Relaxed crystal structures

Cs3Co2O5Br (P3m1), relaxed in r2SCAN+U:
{"group": "P3m1", "cell": {"a": 5.897, "c": 8.511}, "sites": [["Cs", "1a", 0, 0, 0.055], ["Cs", "1c", "2/3", "1/3", 0.3185], ["Cs", "1b", "1/3", "2/3", 0.6098], ["Co", "1b", "1/3", "2/3", 0.0196], ["Co", "1c", "2/3", "1/3", 0.8716], ["O", "1b", "1/3", "2/3", 0.2201], ["O", "1c", "2/3", "1/3", 0.6725], ["O", "3d", 0.5006, 0.4994, 0.9484], ["Br", "1a", 0, 0, 0.4686]]}

RbKCoO3 (P21/m), relaxed in r2SCAN+U:
{"group": "P2_1/m", "cell": {"a": 6.728, "b": 5.776, "c": 6.545, "beta": 117.13}, "sites": [["Rb", "2e", 0.305, 0.25, 0.4334], ["K", "2e", 0.7044, 0.25, 0.13], ["Co", "2e", 0.0138, 0.25, 0.8365], ["O", "2a", 0, 0, 0], ["O", "2e", 0.2754, 0.25, 0.8416], ["O", "2e", 0.7798, 0.25, 0.5671]]}
